Relaxed surfaces of MnN (Fm-3m)

Miller indices refer to the conventional cell with roughly a = 4.1 Å. A slab's termination, or an adsorbate's site, needn't be the most stable one. Unless it was free, the lattice is the bulk crystal's, which may come from another functional.

A (100) slab (4 Mn and 4 N atoms), relaxed in RPBE:
8
Lattice="2.9853 0 0 0 2.9853 0 0 0 20.5134" pbc="T T F"
Mn 0 0 7.203
N 1.493 1.493 7.154
Mn 1.493 1.493 9.184
N 0 0 9.258
Mn 0 0 11.329
N 1.493 1.493 11.256
Mn 1.493 1.493 13.31
N 0 0 13.36

A (100) slab with C added as an adsorbate (1 C, 16 Mn and 16 N atoms, net moment 1.8 μB), relaxed in RPBE with the first 16 atoms held:
33
Lattice="5.9707 0 0 0 5.9707 0 0 0 20.5134" pbc="T T F"
N 1.493 1.493 5.904
N 4.478 1.493 5.904
N 1.493 4.478 5.904
N 4.478 4.478 5.904
Mn 0 0 5.953
Mn 2.985 0 5.953
Mn 0 2.985 5.953
Mn 2.985 2.985 5.953
Mn 1.493 1.493 7.934
Mn 4.478 1.493 7.934
Mn 1.493 4.478 7.934
Mn 4.478 4.478 7.934
N 0 0 8.008
N 2.985 0 8.008
N 0 2.985 8.008
N 2.985 2.985 8.008
N 1.483 1.478 10.015
N 4.488 1.478 10.015
Mn 0 2.986 10.048
N 1.481 4.495 10.047
N 4.49 4.495 10.047
Mn 0 5.969 9.997
Mn 2.985 0.003 10.095
Mn 2.985 3.002 10.109
Mn 1.483 1.508 12.024
Mn 4.488 1.508 12.024
N 0 2.947 12.016
N 2.985 0.014 12.109
N 2.985 2.981 12.123
Mn 1.529 4.444 12.14
Mn 4.441 4.444 12.14
C 0 0.194 12.701
N 0 5.138 13.437

A (100) slab (16 Mn and 16 N atoms), relaxed in RPBE with the first 16 atoms held:
32
Lattice="5.9707 0 0 0 5.9707 0 0 0 20.5134" pbc="T T F"
N 1.493 1.493 5.904
N 4.478 1.493 5.904
N 1.493 4.478 5.904
N 4.478 4.478 5.904
Mn 0 0 5.953
Mn 2.985 0 5.953
Mn 0 2.985 5.953
Mn 2.985 2.985 5.953
Mn 1.493 1.493 7.934
Mn 4.478 1.493 7.934
Mn 1.493 4.478 7.934
Mn 4.478 4.478 7.934
N 0 0 8.008
N 2.985 0 8.008
N 0 2.985 8.008
N 2.985 2.985 8.008
N 1.492 1.475 10.002
N 4.479 1.475 10.002
N 1.492 4.461 10.002
N 4.479 4.461 10.002
Mn 0 2.963 10.075
Mn 2.985 2.968 10.078
Mn 0 5.95 10.077
Mn 2.985 5.953 10.075
Mn 1.493 1.463 12.056
Mn 4.478 1.463 12.056
N 0 2.956 12.107
N 2.985 2.957 12.108
Mn 1.493 4.448 12.056
Mn 4.477 4.448 12.056
N 0 5.941 12.111
N 2.985 5.943 12.108

A (100) slab with H added as an adsorbate (1 H, 30 Mn and 30 N atoms, net moment 0.1 μB), relaxed in r2SCAN with the first 30 atoms held:
61
Lattice="2.9755 5.951 0 -5.951 2.9755 0 0 0 24.6489" pbc="T T F"
Mn 0 0 5.957
N -1.488 1.488 5.96
Mn -2.975 2.975 5.957
Mn 0 2.975 5.957
N -4.463 4.463 5.96
N -1.488 4.463 5.96
N 1.488 4.463 5.96
Mn -2.975 5.951 5.957
Mn 0 5.951 5.957
N -1.488 7.439 5.96
N 0 0 8.031
Mn -1.488 1.488 7.98
N -2.975 2.975 8.031
N 0 2.975 8.031
Mn -4.463 4.463 7.98
Mn -1.488 4.463 7.98
Mn 1.488 4.463 7.98
N -2.975 5.951 8.031
N 0 5.951 8.031
Mn -1.488 7.439 7.98
N -1.488 1.488 10.035
N -4.463 4.463 10.035
N -1.488 4.463 10.035
N 1.488 4.463 10.035
N -1.488 7.439 10.035
Mn 0 0 10.05
Mn -2.975 2.975 10.05
Mn 0 2.975 10.05
Mn -2.975 5.951 10.05
Mn 0 5.951 10.05
N 0 0 12.04
Mn -1.485 1.486 12.093
N -2.974 2.976 12.116
N -0.001 2.977 12.116
Mn -4.465 4.461 12.093
Mn -1.488 4.463 12.103
Mn 1.489 4.466 12.093
N -2.975 5.949 12.116
N -0.002 5.95 12.116
Mn -1.49 7.44 12.093
Mn 0 0 14.076
N -1.477 1.482 14.135
N -4.469 4.452 14.135
N -1.488 4.463 14.115
N 1.493 4.474 14.135
N -1.499 7.444 14.135
Mn -2.98 2.975 14.178
Mn 0 2.971 14.178
Mn -2.976 5.956 14.178
Mn 0.005 5.951 14.178
Mn -1.507 1.515 16.221
N -2.974 2.983 16.198
N -0.008 2.977 16.198
Mn 1.461 4.444 16.221
Mn -4.436 4.483 16.221
Mn -1.488 4.463 16.184
N -2.968 5.95 16.198
N -0.001 5.943 16.198
Mn -1.468 7.412 16.221
N 0 0 16.665
H 0 0 17.694

A (100) slab with S added as an adsorbate (30 Mn, 30 N and 1 S atoms, net moment 0.3 μB), relaxed in r2SCAN with the first 30 atoms held:
61
Lattice="2.9755 5.951 0 -5.951 2.9755 0 0 0 24.6489" pbc="T T F"
Mn 0 0 5.957
N -1.488 1.488 5.96
Mn -2.975 2.975 5.957
Mn 0 2.975 5.957
N -4.463 4.463 5.96
N -1.488 4.463 5.96
N 1.488 4.463 5.96
Mn -2.975 5.951 5.957
Mn 0 5.951 5.957
N -1.488 7.439 5.96
N 0 0 8.031
Mn -1.488 1.488 7.98
N -2.975 2.975 8.031
N 0 2.975 8.031
Mn -4.463 4.463 7.98
Mn -1.488 4.463 7.98
Mn 1.488 4.463 7.98
N -2.975 5.951 8.031
N 0 5.951 8.031
Mn -1.488 7.439 7.98
N -1.488 1.488 10.035
N -4.463 4.463 10.035
N -1.488 4.463 10.035
N 1.488 4.463 10.035
N -1.488 7.439 10.035
Mn 0 0 10.05
Mn -2.975 2.975 10.05
Mn 0 2.975 10.05
Mn -2.975 5.951 10.05
Mn 0 5.951 10.05
N -0.005 0.004 12.071
Mn -1.488 1.491 12.097
N -2.975 2.976 12.113
N -0.002 2.98 12.119
Mn -4.463 4.465 12.11
Mn -1.49 4.467 12.099
Mn 1.484 4.467 12.104
N -2.977 5.956 12.125
N -0.001 5.951 12.12
Mn -1.492 7.44 12.112
N -1.485 1.511 14.131
Mn -5.943 2.978 14.132
N -1.49 4.463 14.118
N 1.464 4.471 14.144
Mn -2.964 2.983 14.177
Mn -0.002 2.982 14.184
N -4.44 4.474 14.179
Mn -2.98 5.954 14.2
Mn -0.006 5.956 14.186
N -1.487 7.419 14.18
N -2.929 2.995 16.146
Mn -1.527 1.523 16.209
N -0.031 2.989 16.19
Mn 1.428 4.439 16.233
Mn -1.493 4.47 16.19
N -2.98 5.945 16.208
N -0.013 5.945 16.207
Mn -4.429 4.488 16.266
Mn -1.473 7.414 16.276
N 2.864 5.952 16.389
S -5.437 3.01 18.028

A (100) slab with S added as an adsorbate (30 Mn, 30 N and 1 S atoms, net moment 0.3 μB), relaxed in r2SCAN with the first 30 atoms held:
61
Lattice="2.9755 5.951 0 -5.951 2.9755 0 0 0 24.6489" pbc="T T F"
Mn 0 0 5.957
N -1.488 1.488 5.96
Mn -2.975 2.975 5.957
Mn 0 2.975 5.957
N -4.463 4.463 5.96
N -1.488 4.463 5.96
N 1.488 4.463 5.96
Mn -2.975 5.951 5.957
Mn 0 5.951 5.957
N -1.488 7.439 5.96
N 0 0 8.031
Mn -1.488 1.488 7.98
N -2.975 2.975 8.031
N 0 2.975 8.031
Mn -4.463 4.463 7.98
Mn -1.488 4.463 7.98
Mn 1.488 4.463 7.98
N -2.975 5.951 8.031
N 0 5.951 8.031
Mn -1.488 7.439 7.98
N -1.488 1.488 10.035
N -4.463 4.463 10.035
N -1.488 4.463 10.035
N 1.488 4.463 10.035
N -1.488 7.439 10.035
Mn 0 0 10.05
Mn -2.975 2.975 10.05
Mn 0 2.975 10.05
Mn -2.975 5.951 10.05
Mn 0 5.951 10.05
N 0 0 12.064
Mn -1.488 1.491 12.106
N -2.976 2.977 12.121
N -0.001 2.975 12.121
Mn -4.46 4.463 12.106
Mn -1.488 4.463 12.1
Mn 1.484 4.463 12.106
N 0 5.95 12.121
N -2.974 5.951 12.121
Mn -1.488 7.435 12.106
Mn 0 0 14.112
N -1.488 4.463 14.124
N -1.488 1.512 14.157
Mn -2.969 2.975 14.19
Mn 0 2.982 14.19
N -4.439 4.464 14.157
N 1.463 4.463 14.157
Mn -2.976 5.945 14.19
Mn -0.006 5.951 14.19
N -1.487 7.414 14.157
Mn -1.507 1.518 16.249
N -2.951 2.985 16.195
N -0.01 3 16.195
Mn 1.457 4.444 16.249
Mn -4.433 4.482 16.249
Mn -1.488 4.463 16.199
N -2.966 5.927 16.195
N -0.024 5.941 16.195
Mn -1.469 7.408 16.249
N 0 0 16.336
S 0 0 18.085

A (100) slab (30 Mn and 30 N atoms), relaxed in r2SCAN with the first 30 atoms held:
60
Lattice="2.9755 5.951 0 -5.951 2.9755 0 0 0 24.6489" pbc="T T F"
Mn 0 0 5.957
N -1.488 1.488 5.96
Mn -2.975 2.975 5.957
Mn 0 2.975 5.957
N -4.463 4.463 5.96
N -1.488 4.463 5.96
N 1.488 4.463 5.96
Mn -2.975 5.951 5.957
Mn 0 5.951 5.957
N -1.488 7.439 5.96
N 0 0 8.031
Mn -1.488 1.488 7.98
N -2.975 2.975 8.031
N 0 2.975 8.031
Mn -4.463 4.463 7.98
Mn -1.488 4.463 7.98
Mn 1.488 4.463 7.98
N -2.975 5.951 8.031
N 0 5.951 8.031
Mn -1.488 7.439 7.98
N -1.488 1.488 10.035
N -4.463 4.463 10.035
N -1.488 4.463 10.035
N 1.488 4.463 10.035
N -1.488 7.439 10.035
Mn 0 0 10.05
Mn -2.975 2.975 10.05
Mn 0 2.975 10.05
Mn -2.975 5.951 10.05
Mn 0 5.951 10.05
N 0.001 0 12.109
Mn -1.487 1.488 12.095
N -2.975 2.975 12.11
N 0.001 2.976 12.11
Mn -4.462 4.463 12.096
Mn -1.487 4.463 12.095
Mn 1.489 4.463 12.096
N -2.975 5.951 12.11
N 0.001 5.951 12.11
Mn -1.487 7.439 12.096
N -1.485 1.489 14.113
N -4.46 4.463 14.114
N -1.486 4.463 14.113
N 1.488 4.463 14.113
N -1.486 7.437 14.114
Mn -5.949 2.975 14.163
Mn -2.973 2.975 14.163
Mn 0.002 2.975 14.162
Mn -2.974 5.951 14.163
Mn 0.002 5.951 14.162
Mn -1.485 1.487 16.187
N -5.949 2.975 16.183
N -2.972 2.975 16.183
N 0.003 2.975 16.183
Mn -4.461 4.463 16.186
Mn -1.485 4.463 16.187
Mn 1.491 4.463 16.187
N -2.973 5.951 16.183
N 0.004 5.95 16.183
Mn -1.485 7.439 16.186

A (100) slab with N added as an adsorbate (16 Mn and 17 N atoms, net moment 3 μB), relaxed in RPBE with the first 16 atoms held:
33
Lattice="5.9707 0 0 0 5.9707 0 0 0 20.5134" pbc="T T F"
N 1.493 1.493 5.904
N 4.478 1.493 5.904
N 1.493 4.478 5.904
N 4.478 4.478 5.904
Mn 0 0 5.953
Mn 2.985 0 5.953
Mn 0 2.985 5.953
Mn 2.985 2.985 5.953
Mn 1.493 1.493 7.934
Mn 4.478 1.493 7.934
Mn 1.493 4.478 7.934
Mn 4.478 4.478 7.934
N 0 0 8.008
N 2.985 0 8.008
N 0 2.985 8.008
N 2.985 2.985 8.008
N 1.493 1.493 9.951
N 4.478 1.493 9.996
N 1.493 4.478 9.996
N 4.478 4.478 10.02
Mn 0.015 0.015 10.077
Mn 2.97 0.015 10.077
Mn 0.015 2.97 10.077
Mn 2.97 2.97 10.077
Mn 4.478 1.493 12.029
Mn 1.493 4.478 12.029
N 0.031 0.031 12.086
N 2.955 0.031 12.086
N 0.031 2.955 12.086
N 2.955 2.955 12.086
Mn 4.478 4.478 12.092
Mn 1.493 1.493 12.573
N 1.493 1.493 14.094

A (100) slab with N added as an adsorbate (16 Mn and 17 N atoms, net moment 2.4 μB), relaxed in RPBE with the first 16 atoms held:
33
Lattice="5.9707 0 0 0 5.9707 0 0 0 20.5134" pbc="T T F"
N 1.493 1.493 5.904
N 4.478 1.493 5.904
N 1.493 4.478 5.904
N 4.478 4.478 5.904
Mn 0 0 5.953
Mn 2.985 0 5.953
Mn 0 2.985 5.953
Mn 2.985 2.985 5.953
Mn 1.493 1.493 7.934
Mn 4.478 1.493 7.934
Mn 1.493 4.478 7.934
Mn 4.478 4.478 7.934
N 0 0 8.008
N 2.985 0 8.008
N 0 2.985 8.008
N 2.985 2.985 8.008
N 1.485 1.478 10.047
N 4.486 1.478 10.047
Mn 0 2.983 10.042
N 1.484 4.492 10.046
N 4.487 4.492 10.046
Mn 0 5.97 9.986
Mn 2.985 0 10.11
Mn 2.985 2.985 10.143
N 0 2.984 12.016
Mn 1.483 1.538 12.091
Mn 4.487 1.538 12.091
N 2.985 2.985 12.134
Mn 1.484 4.431 12.091
Mn 4.486 4.431 12.091
N 2.985 5.969 12.115
N 0 0.631 13.1
N 0 5.336 13.104

A (100) slab with N added as an adsorbate (30 Mn and 31 N atoms, net moment 1 μB), relaxed in r2SCAN with the first 30 atoms held:
61
Lattice="2.9755 5.951 0 -5.951 2.9755 0 0 0 24.6489" pbc="T T F"
Mn 0 0 5.957
N -1.488 1.488 5.96
Mn -2.975 2.975 5.957
Mn 0 2.975 5.957
N -4.463 4.463 5.96
N -1.488 4.463 5.96
N 1.488 4.463 5.96
Mn -2.975 5.951 5.957
Mn 0 5.951 5.957
N -1.488 7.439 5.96
N 0 0 8.031
Mn -1.488 1.488 7.98
N -2.975 2.975 8.031
N 0 2.975 8.031
Mn -4.463 4.463 7.98
Mn -1.488 4.463 7.98
Mn 1.488 4.463 7.98
N -2.975 5.951 8.031
N 0 5.951 8.031
Mn -1.488 7.439 7.98
N -1.488 1.488 10.035
N -4.463 4.463 10.035
N -1.488 4.463 10.035
N 1.488 4.463 10.035
N -1.488 7.439 10.035
Mn 0 0 10.05
Mn -2.975 2.975 10.05
Mn 0 2.975 10.05
Mn -2.975 5.951 10.05
Mn 0 5.951 10.05
N 0.001 0.002 12.097
Mn -1.49 1.49 12.112
N -2.975 2.979 12.122
N -0.006 2.977 12.11
Mn -4.464 4.462 12.109
Mn -1.49 4.463 12.095
Mn 1.486 4.463 12.089
N -2.975 5.948 12.111
N -0.001 5.95 12.115
Mn -1.484 7.438 12.096
N -1.493 4.467 14.105
N 1.482 4.459 14.112
N -1.481 7.433 14.124
Mn -2.974 8.912 14.111
N -1.476 1.494 14.165
Mn -2.988 2.986 14.192
Mn -0.014 2.976 14.15
N -4.476 4.461 14.157
Mn -2.977 5.944 14.161
Mn 0.018 5.959 14.173
N -3.016 3.034 16.21
N -0.043 3.074 16.15
Mn 1.427 4.429 16.167
Mn -1.495 4.493 16.182
N 0.027 5.945 16.2
N -2.932 5.952 16.169
Mn -1.428 7.367 16.182
Mn -1.525 1.637 16.311
Mn -4.425 4.584 16.294
N -2.972 8.617 16.337
N 0.001 0.701 17.16

A (100) slab with O added as an adsorbate (16 Mn, 16 N and 1 O atoms, net moment 1.4 μB), relaxed in RPBE with the first 16 atoms held:
33
Lattice="5.9707 0 0 0 5.9707 0 0 0 20.5134" pbc="T T F"
N 1.493 1.493 5.904
N 4.478 1.493 5.904
N 1.493 4.478 5.904
N 4.478 4.478 5.904
Mn 0 0 5.953
Mn 2.985 0 5.953
Mn 0 2.985 5.953
Mn 2.985 2.985 5.953
Mn 1.493 1.493 7.934
Mn 4.478 1.493 7.934
Mn 1.493 4.478 7.934
Mn 4.478 4.478 7.934
N 0 0 8.008
N 2.985 0 8.008
N 0 2.985 8.008
N 2.985 2.985 8.008
N 1.493 1.493 9.98
N 4.478 1.493 10
N 1.493 4.478 10
N 4.478 4.478 10.02
Mn 0.011 0.011 10.071
Mn 2.974 0.011 10.071
Mn 0.011 2.974 10.071
Mn 2.974 2.974 10.071
Mn 4.478 1.493 12.048
Mn 1.493 4.478 12.048
N 0.02 0.02 12.078
N 2.965 0.02 12.078
N 0.02 2.965 12.078
N 2.965 2.965 12.078
Mn 4.478 4.478 12.085
Mn 1.493 1.493 12.478
O 1.493 1.493 14.096

A (100) slab with CO added as an adsorbate (1 C, 16 Mn, 16 N and 1 O atoms, net moment 2.8 μB), relaxed in RPBE with the first 16 atoms held:
34
Lattice="5.9707 0 0 0 5.9707 0 0 0 20.5134" pbc="T T F"
N 1.493 1.493 5.904
N 4.478 1.493 5.904
N 1.493 4.478 5.904
N 4.478 4.478 5.904
Mn 0 0 5.953
Mn 2.985 0 5.953
Mn 0 2.985 5.953
Mn 2.985 2.985 5.953
Mn 1.493 1.493 7.934
Mn 4.478 1.493 7.934
Mn 1.493 4.478 7.934
Mn 4.478 4.478 7.934
N 0 0 8.008
N 2.985 0 8.008
N 0 2.985 8.008
N 2.985 2.985 8.008
N 1.493 1.493 10.018
N 4.478 1.493 10.003
N 1.493 4.478 10.003
N 4.478 4.478 10.009
Mn 0.007 0.007 10.079
Mn 2.979 0.007 10.08
Mn 0.007 2.979 10.08
Mn 2.979 2.979 10.081
Mn 4.476 1.492 12.042
Mn 1.492 4.476 12.042
N 0.002 0.002 12.078
N 2.981 0.002 12.08
N 0.001 2.982 12.079
N 2.982 2.982 12.081
Mn 4.477 4.477 12.092
Mn 1.491 1.492 12.334
C 1.486 1.488 14.121
O 1.48 1.483 15.288

A (100) slab with Cl added as an adsorbate (1 Cl, 30 Mn and 30 N atoms, net moment 0.4 μB), relaxed in r2SCAN with the first 30 atoms held:
61
Lattice="2.9755 5.951 0 -5.951 2.9755 0 0 0 24.6489" pbc="T T F"
Mn 0 0 5.957
N -1.488 1.488 5.96
Mn -2.975 2.975 5.957
Mn 0 2.975 5.957
N -4.463 4.463 5.96
N -1.488 4.463 5.96
N 1.488 4.463 5.96
Mn -2.975 5.951 5.957
Mn 0 5.951 5.957
N -1.488 7.439 5.96
N 0 0 8.031
Mn -1.488 1.488 7.98
N -2.975 2.975 8.031
N 0 2.975 8.031
Mn -4.463 4.463 7.98
Mn -1.488 4.463 7.98
Mn 1.488 4.463 7.98
N -2.975 5.951 8.031
N 0 5.951 8.031
Mn -1.488 7.439 7.98
N -1.488 1.488 10.035
N -4.463 4.463 10.035
N -1.488 4.463 10.035
N 1.488 4.463 10.035
N -1.488 7.439 10.035
Mn 0 0 10.05
Mn -2.975 2.975 10.05
Mn 0 2.975 10.05
Mn -2.975 5.951 10.05
Mn 0 5.951 10.05
N 0 0 12.129
Mn -1.488 1.486 12.098
N -2.978 2.976 12.117
N 0.001 2.972 12.096
Mn -4.467 4.463 12.116
Mn -1.488 4.463 12.086
Mn 1.491 4.464 12.116
N -2.977 5.954 12.096
N 0.002 5.951 12.117
Mn -1.488 7.441 12.098
N -1.486 1.487 14.119
N -4.47 4.472 14.147
N -1.488 4.463 14.1
N 1.494 4.455 14.147
N -1.49 7.439 14.119
Mn 0 0 14.211
Mn -2.987 2.985 14.18
Mn -0.002 2.972 14.151
Mn 0.011 5.941 14.18
Mn -2.974 5.955 14.151
N -0.094 2.975 16.082
N -2.881 5.951 16.082
N 0 0 16.21
Mn -1.495 1.484 16.184
N -2.961 2.964 16.18
Mn -1.488 4.463 16.157
N -0.014 5.963 16.18
Mn -1.48 7.442 16.184
Mn 1.49 4.415 16.42
Mn -4.465 4.512 16.42
Cl 1.488 2.975 18.541

A (100) slab with Cl added as an adsorbate (1 Cl, 30 Mn and 30 N atoms, net moment 0.1 μB), relaxed in r2SCAN with the first 30 atoms held:
61
Lattice="2.9755 5.951 0 -5.951 2.9755 0 0 0 24.6489" pbc="T T F"
Mn 0 0 5.957
N -1.488 1.488 5.96
Mn -2.975 2.975 5.957
Mn 0 2.975 5.957
N -4.463 4.463 5.96
N -1.488 4.463 5.96
N 1.488 4.463 5.96
Mn -2.975 5.951 5.957
Mn 0 5.951 5.957
N -1.488 7.439 5.96
N 0 0 8.031
Mn -1.488 1.488 7.98
N -2.975 2.975 8.031
N 0 2.975 8.031
Mn -4.463 4.463 7.98
Mn -1.488 4.463 7.98
Mn 1.488 4.463 7.98
N -2.975 5.951 8.031
N 0 5.951 8.031
Mn -1.488 7.439 7.98
N -1.488 1.488 10.035
N -4.463 4.463 10.035
N -1.488 4.463 10.035
N 1.488 4.463 10.035
N -1.488 7.439 10.035
Mn 0 0 10.05
Mn -2.975 2.975 10.05
Mn 0 2.975 10.05
Mn -2.975 5.951 10.05
Mn 0 5.951 10.05
Mn -1.488 1.487 12.12
N -2.978 2.981 12.113
N 0.006 2.977 12.113
Mn -4.465 4.462 12.099
Mn -1.487 4.462 12.099
Mn 1.487 4.464 12.099
N -0.006 5.948 12.113
N -2.976 5.951 12.115
Mn -1.487 7.439 12.099
N -2.974 8.92 12.113
N -4.469 4.46 14.118
N -1.486 4.457 14.118
N 1.485 4.468 14.118
N -1.483 7.44 14.118
Mn -0.001 0.001 14.174
N -1.488 1.487 14.216
Mn -2.976 2.973 14.174
Mn -0.003 2.974 14.174
Mn -2.976 5.95 14.169
Mn 0.002 5.951 14.174
N -3.001 2.996 16.146
N 0.021 2.999 16.146
N -0.022 5.926 16.146
N -2.952 8.904 16.146
Mn -4.471 4.464 16.203
Mn -1.49 4.455 16.203
Mn 1.489 4.469 16.203
N -2.976 5.95 16.174
Mn -1.482 7.436 16.203
Mn -1.489 1.487 16.344
Cl -1.488 1.487 18.595

A (100) slab with H added as an adsorbate (1 H, 16 Mn and 16 N atoms, net moment 0.5 μB), relaxed in RPBE with the first 16 atoms held:
33
Lattice="5.9707 0 0 0 5.9707 0 0 0 20.5134" pbc="T T F"
N 1.493 1.493 5.904
N 4.478 1.493 5.904
N 1.493 4.478 5.904
N 4.478 4.478 5.904
Mn 0 0 5.953
Mn 2.985 0 5.953
Mn 0 2.985 5.953
Mn 2.985 2.985 5.953
Mn 1.493 1.493 7.934
Mn 4.478 1.493 7.934
Mn 1.493 4.478 7.934
Mn 4.478 4.478 7.934
N 0 0 8.008
N 2.985 0 8.008
N 0 2.985 8.008
N 2.985 2.985 8.008
Mn 0 0 9.971
N 1.482 1.482 10.029
N 4.489 1.482 10.029
N 1.482 4.489 10.029
N 4.489 4.489 10.029
Mn 2.985 0 10.089
Mn 0 2.985 10.089
Mn 2.985 2.985 10.113
N 2.985 0 12.13
Mn 1.506 1.506 12.084
Mn 4.464 1.506 12.084
N 0 2.985 12.13
N 2.985 2.985 12.13
Mn 1.506 4.464 12.084
Mn 4.464 4.464 12.084
N 0 0 12.612
H 0 0 13.646

A (100) slab with C added as an adsorbate (1 C, 30 Mn and 30 N atoms, net moment 0.6 μB), relaxed in r2SCAN with the first 30 atoms held:
61
Lattice="2.9755 5.951 0 -5.951 2.9755 0 0 0 24.6489" pbc="T T F"
Mn 0 0 5.957
N -1.488 1.488 5.96
Mn -2.975 2.975 5.957
Mn 0 2.975 5.957
N -4.463 4.463 5.96
N -1.488 4.463 5.96
N 1.488 4.463 5.96
Mn -2.975 5.951 5.957
Mn 0 5.951 5.957
N -1.488 7.439 5.96
N 0 0 8.031
Mn -1.488 1.488 7.98
N -2.975 2.975 8.031
N 0 2.975 8.031
Mn -4.463 4.463 7.98
Mn -1.488 4.463 7.98
Mn 1.488 4.463 7.98
N -2.975 5.951 8.031
N 0 5.951 8.031
Mn -1.488 7.439 7.98
N -1.488 1.488 10.035
N -4.463 4.463 10.035
N -1.488 4.463 10.035
N 1.488 4.463 10.035
N -1.488 7.439 10.035
Mn 0 0 10.05
Mn -2.975 2.975 10.05
Mn 0 2.975 10.05
Mn -2.975 5.951 10.05
Mn 0 5.951 10.05
Mn -1.489 1.484 12.101
N -2.971 2.976 12.121
N 0.001 2.982 12.124
Mn -4.468 4.465 12.1
Mn -1.486 4.464 12.104
Mn 1.494 4.462 12.108
N -2.972 5.95 12.124
N -0.003 5.949 12.124
N 2.973 5.947 12.076
Mn -1.487 7.44 12.102
Mn -5.947 2.978 14.09
N -1.487 4.463 14.116
N -1.473 1.446 14.159
Mn -2.997 2.993 14.183
Mn -0.007 2.957 14.197
N -4.506 4.45 14.183
N 1.533 4.478 14.195
Mn 0.024 5.935 14.193
Mn -2.971 5.964 14.2
N -1.5 7.481 14.156
Mn -1.537 1.537 16.193
N -2.997 3.027 16.19
N -0.036 2.95 16.192
Mn -4.442 4.487 16.232
Mn -1.492 4.467 16.196
N 0.032 5.913 16.189
N -2.951 5.959 16.189
Mn -1.432 7.391 16.197
Mn 1.448 4.406 16.251
C -5.665 3.253 17.427
N 2.5 5.453 17.891

A (100) slab with C added as an adsorbate (1 C, 30 Mn and 30 N atoms, net moment 0.8 μB), relaxed in r2SCAN with the first 30 atoms held:
61
Lattice="2.9755 5.951 0 -5.951 2.9755 0 0 0 24.6489" pbc="T T F"
Mn 0 0 5.957
N -1.488 1.488 5.96
Mn -2.975 2.975 5.957
Mn 0 2.975 5.957
N -4.463 4.463 5.96
N -1.488 4.463 5.96
N 1.488 4.463 5.96
Mn -2.975 5.951 5.957
Mn 0 5.951 5.957
N -1.488 7.439 5.96
N 0 0 8.031
Mn -1.488 1.488 7.98
N -2.975 2.975 8.031
N 0 2.975 8.031
Mn -4.463 4.463 7.98
Mn -1.488 4.463 7.98
Mn 1.488 4.463 7.98
N -2.975 5.951 8.031
N 0 5.951 8.031
Mn -1.488 7.439 7.98
N -1.488 1.488 10.035
N -4.463 4.463 10.035
N -1.488 4.463 10.035
N 1.488 4.463 10.035
N -1.488 7.439 10.035
Mn 0 0 10.05
Mn -2.975 2.975 10.05
Mn 0 2.975 10.05
Mn -2.975 5.951 10.05
Mn 0 5.951 10.05
N 0 0 12.049
Mn -1.489 1.482 12.102
N -2.971 2.977 12.126
N -0.001 2.98 12.126
Mn -4.469 4.465 12.102
Mn -1.488 4.463 12.108
Mn 1.493 4.462 12.102
N -2.974 5.946 12.126
N -0.005 5.95 12.126
Mn -1.486 7.444 12.102
Mn 0 0 14.065
N -1.488 4.463 14.121
N -1.472 1.438 14.17
Mn -2.999 2.992 14.196
Mn -0.016 2.952 14.196
N -4.513 4.447 14.17
N 1.537 4.479 14.17
Mn 0.024 5.935 14.196
Mn -2.959 5.975 14.196
N -1.504 7.488 14.17
Mn -1.546 1.53 16.228
N -0.044 2.947 16.21
N -3.004 3.02 16.21
Mn 1.445 4.405 16.228
Mn -4.421 4.522 16.228
Mn -1.488 4.463 16.212
N 0.029 5.907 16.21
N -2.931 5.98 16.21
Mn -1.429 7.396 16.228
N 0 0 17.304
C 0 0 18.495

A (100) slab with O added as an adsorbate (30 Mn, 30 N and 1 O atoms, net moment 0.9 μB), relaxed in r2SCAN with the first 30 atoms held:
61
Lattice="2.9755 5.951 0 -5.951 2.9755 0 0 0 24.6489" pbc="T T F"
Mn 0 0 5.957
N -1.488 1.488 5.96
Mn -2.975 2.975 5.957
Mn 0 2.975 5.957
N -4.463 4.463 5.96
N -1.488 4.463 5.96
N 1.488 4.463 5.96
Mn -2.975 5.951 5.957
Mn 0 5.951 5.957
N -1.488 7.439 5.96
N 0 0 8.031
Mn -1.488 1.488 7.98
N -2.975 2.975 8.031
N 0 2.975 8.031
Mn -4.463 4.463 7.98
Mn -1.488 4.463 7.98
Mn 1.488 4.463 7.98
N -2.975 5.951 8.031
N 0 5.951 8.031
Mn -1.488 7.439 7.98
N -1.488 1.488 10.035
N -4.463 4.463 10.035
N -1.488 4.463 10.035
N 1.488 4.463 10.035
N -1.488 7.439 10.035
Mn 0 0 10.05
Mn -2.975 2.975 10.05
Mn 0 2.975 10.05
Mn -2.975 5.951 10.05
Mn 0 5.951 10.05
Mn -1.489 1.489 12.095
N -2.974 2.971 12.105
N -0.002 2.98 12.105
Mn -4.463 4.463 12.103
Mn -1.487 4.462 12.095
Mn 1.489 4.464 12.095
N 2.971 5.949 12.105
N -2.971 5.953 12.105
N 0 5.951 12.114
Mn -1.489 7.438 12.095
N -1.476 1.494 14.117
N -4.463 4.463 14.114
N -1.499 4.457 14.117
N 1.494 4.452 14.117
N -1.494 7.45 14.117
Mn -5.936 2.985 14.162
Mn -2.985 2.99 14.162
Mn 0.01 2.961 14.162
Mn -2.99 5.941 14.162
Mn 0 5.951 14.171
N -5.936 2.986 16.14
N -2.986 2.991 16.14
N 0.011 2.96 16.14
N -2.991 5.94 16.14
Mn -1.473 1.486 16.199
Mn 1.486 4.448 16.199
Mn -1.503 4.465 16.199
N 0 5.951 16.178
Mn -1.486 7.454 16.199
Mn -4.463 4.463 16.48
O -4.463 4.463 18.104

A (100) slab with OH added as an adsorbate (1 H, 16 Mn, 16 N and 1 O atoms, net moment 0.6 μB), relaxed in RPBE with the first 16 atoms held:
34
Lattice="5.9707 0 0 0 5.9707 0 0 0 20.5134" pbc="T T F"
N 1.493 1.493 5.904
N 4.478 1.493 5.904
N 1.493 4.478 5.904
N 4.478 4.478 5.904
Mn 0 0 5.953
Mn 2.985 0 5.953
Mn 0 2.985 5.953
Mn 2.985 2.985 5.953
Mn 1.493 1.493 7.934
Mn 4.478 1.493 7.934
Mn 1.493 4.478 7.934
Mn 4.478 4.478 7.934
N 0 0 8.008
N 2.985 0 8.008
N 0 2.985 8.008
N 2.985 2.985 8.008
N 4.478 1.493 9.996
N 1.492 4.478 9.997
N 4.478 4.478 10
Mn 0 0.001 10.068
Mn 2.981 0.004 10.073
N 1.493 1.493 10.069
Mn 0.005 2.98 10.081
Mn 2.984 2.985 10.068
Mn 4.471 1.49 12.04
Mn 1.495 4.484 12.041
Mn 4.476 4.48 12.041
N 2.995 2.998 12.064
N 5.968 2.987 12.095
N 2.99 5.965 12.073
N 5.957 5.961 12.064
Mn 1.489 1.496 12.271
O 1.535 1.45 14.113
H 0.899 2.074 14.504
